Relaxed surfaces of EuCa2N2 (C2/m)

Miller indices refer to the conventional cell with roughly a = 15.7 Å, b = 3.8 Å, c = 9.2 Å, beta = 99.4°. A slab's termination, or an adsorbate's site, needn't be the most stable one. Unless it was free, the lattice is the bulk crystal's, which may come from another functional.

A (20-1) slab (12 Ca, 6 Eu and 12 N atoms, net moment 40 μB), relaxed in r2SCAN with the first 12 atoms held:
30
Lattice="3.7876 0 0 1.8938 11.1367 0 0 0 27.6183" pbc="T T F"
N 3.788 0.147 11.827
Ca 1.894 1.686 11.779
N 1.894 4.181 12.072
N 3.788 7.575 12.276
Ca 3.788 5.295 13.025
Ca 1.894 8.456 13.435
Ca 3.788 0.361 14.183
Ca 1.894 3.522 14.593
N 1.894 1.242 15.342
N 3.788 4.636 15.546
Ca 3.788 7.131 15.839
N 1.894 8.67 15.792
Ca 1.894 4.528 7.848
Ca 3.788 7.947 8.057
N 3.788 5.589 8.909
Ca 3.788 0.728 9.048
N 1.894 8.799 9.306
N 1.894 2.186 9.372
Eu 3.788 3.697 10.346
Eu 1.894 6.697 10.541
Eu 3.788 9.67 10.911
Eu 3.788 10.284 16.708
Eu 3.788 2.12 17.077
Eu 1.894 5.12 17.272
N 3.788 6.631 18.246
N 3.788 0.018 18.312
Ca 1.894 8.089 18.57
N 1.894 3.228 18.71
Ca 1.894 0.87 19.561
Ca 3.788 4.289 19.77

A (100) slab (24 Ca, 12 Eu and 24 N atoms, net moment 83.9 μB), relaxed in r2SCAN with the first 30 atoms held:
60
Lattice="7.5753 0 0 0 9.2671 0 0 0 30.9696" pbc="T T F"
Ca 0 7.811 12.047
Ca 3.788 7.811 12.047
N 1.894 3.284 12.695
N 5.681 3.284 12.695
Ca 0 1.821 12.788
Ca 3.788 1.821 12.788
N 1.894 6.739 13.152
N 5.681 6.739 13.152
Eu 0 4.962 13.69
Eu 3.788 4.962 13.69
Ca 1.894 8.534 14.694
Ca 5.681 8.534 14.694
N 0 0.706 14.912
N 3.788 0.706 14.912
Eu 1.894 2.548 15.485
Eu 5.681 2.548 15.485
N 0 4.39 16.057
N 3.788 4.39 16.057
Ca 1.894 5.83 16.276
Ca 5.681 5.83 16.276
Eu 0 0.135 17.28
Eu 3.788 0.135 17.28
N 1.894 7.625 17.817
N 5.681 7.625 17.817
Ca 0 3.276 18.182
Ca 3.788 3.276 18.182
N 1.894 1.813 18.274
N 5.681 1.813 18.274
Ca 0 6.553 18.923
Ca 3.788 6.553 18.923
Eu 0 2.238 8.144
Ca 0 5.308 8.247
Ca 3.788 4.685 8.324
N 1.676 3.777 8.838
N 5.899 3.777 8.838
Eu 1.929 8.247 9.397
Eu 5.646 8.247 9.397
N 3.788 6.499 10.009
N 0 6.687 10.085
N 0 0.794 10.273
Ca 2.026 2.105 10.443
Ca 5.549 2.105 10.443
N 3.788 0.508 10.719
Ca 1.857 5.238 10.913
Ca 5.718 5.238 10.913
Ca 1.857 9.126 20.057
Ca 5.718 9.126 20.057
N 3.788 4.589 20.251
Ca 2.026 2.992 20.526
Ca 5.549 2.992 20.526
N 0 4.303 20.696
N 0 7.677 20.885
N 3.788 7.865 20.96
Eu 1.929 6.117 21.572
Eu 5.646 6.117 21.572
N 1.676 1.319 22.132
N 5.899 1.319 22.132
Ca 3.788 0.412 22.646
Ca 0 9.056 22.722
Eu 0 2.859 22.826

A (401) slab (24 Ca, 12 Eu and 24 N atoms, net moment 81.4 μB), relaxed in r2SCAN with the first 24 atoms held:
60
Lattice="3.7876 0 0 -1.8938 21.2723 0 0 0 28.8683" pbc="T T F"
N 0 12.975 12.232
Ca 0 7.358 12.285
N 1.894 19.708 12.423
N 1.894 5.938 12.607
Eu 0 4.013 12.745
N 1.894 2.089 12.883
N 0 9.591 13.066
Ca 0 0.669 13.205
N 1.894 16.324 13.258
Eu 0 18.25 13.572
Ca 0 14.996 13.877
Ca 0 11.674 14.382
Ca 1.894 8.996 14.487
Ca 1.894 5.674 14.991
Eu 1.894 2.42 15.296
N 0 4.345 15.611
Ca 1.894 20 15.663
N 1.894 11.079 15.802
N 0 18.581 15.985
Eu 1.894 16.656 16.123
N 0 14.732 16.262
N 0 0.961 16.445
N 1.894 7.695 16.636
Ca 1.894 13.312 16.583
Ca 0.004 5.058 8.005
Ca 0.412 1.424 8.164
Eu 1.331 19.397 8.269
Ca -0.2 15.9 8.668
N 2.324 0.303 8.971
Ca -0.036 9.217 9.228
Eu 0.137 12.619 9.392
N 1.681 14.677 9.354
N 1.849 10.793 9.608
N 0.268 3.537 9.72
N -0.004 6.929 9.695
N -0.122 18.184 9.663
Eu 1.862 5.701 10.264
Ca 2.161 2.347 10.434
Ca 1.805 17.498 11.026
Ca -0.078 20.258 10.956
Ca 1.897 14.277 11.618
Eu 1.923 10.927 11.891
Eu -0.029 9.743 16.978
Ca -0.003 6.393 17.251
Ca 0.089 3.172 17.842
Ca 1.972 0.412 17.913
Ca -0.268 18.323 18.434
Eu 0.032 14.968 18.604
N 1.626 17.133 19.148
N 2.016 2.486 19.206
N 1.897 13.741 19.173
N 0.045 9.877 19.26
N 0.213 5.993 19.514
Eu 1.757 8.051 19.477
Ca 1.93 11.453 19.64
N -0.43 20.367 19.897
Ca 2.094 4.77 20.2
Eu 0.563 1.273 20.599
Ca 1.482 19.246 20.704
Ca 1.889 15.612 20.864

A (40-1) slab (18 Ca, 9 Eu and 18 N atoms, net moment 60.1 μB), relaxed in r2SCAN with the first 15 atoms held:
45
Lattice="3.7876 0 0 1.8938 18.9222 0 0 0 26.5192" pbc="T T F"
Ca 1.894 11.122 11.528
N 1.894 6.639 11.705
N 3.788 15.461 11.982
Ca 3.788 8.011 12.22
Ca 1.894 4.193 12.28
Eu 1.894 0.921 12.612
N 3.788 2.763 12.849
Eu 1.894 16.906 13.26
N 1.894 12.128 13.67
Eu 3.788 13.969 13.908
Ca 3.788 10.697 14.239
Ca 1.894 6.879 14.299
N 3.788 18.352 14.537
N 3.788 8.251 14.815
Ca 3.788 3.768 14.991
Ca 1.894 17.043 7.488
Ca 1.894 5.068 7.879
Ca 3.788 14.045 8.05
N 3.788 16.232 8.396
N 3.788 6.492 8.562
Eu 3.788 11.196 8.814
N 1.894 12.73 9.165
Eu 1.894 8.074 9.37
N 1.894 3.727 9.9
Ca 3.788 2.143 10.142
Eu 3.788 5.355 10.448
Ca 3.788 17.44 10.423
N 3.788 9.841 10.71
Ca 1.894 14.601 10.776
N 1.894 18.697 11.304
N 1.894 15.115 15.215
Ca 3.788 0.289 15.744
N 1.894 5.049 15.809
Eu 1.894 9.536 16.072
Ca 3.788 16.372 16.096
Ca 1.894 12.747 16.377
N 3.788 11.163 16.619
Eu 3.788 6.816 17.15
N 3.788 2.16 17.354
Eu 1.894 3.694 17.705
N 1.894 8.399 17.957
N 3.788 17.581 18.123
Ca 1.894 0.845 18.469
Ca 3.788 9.822 18.641
Ca 1.894 16.77 19.031
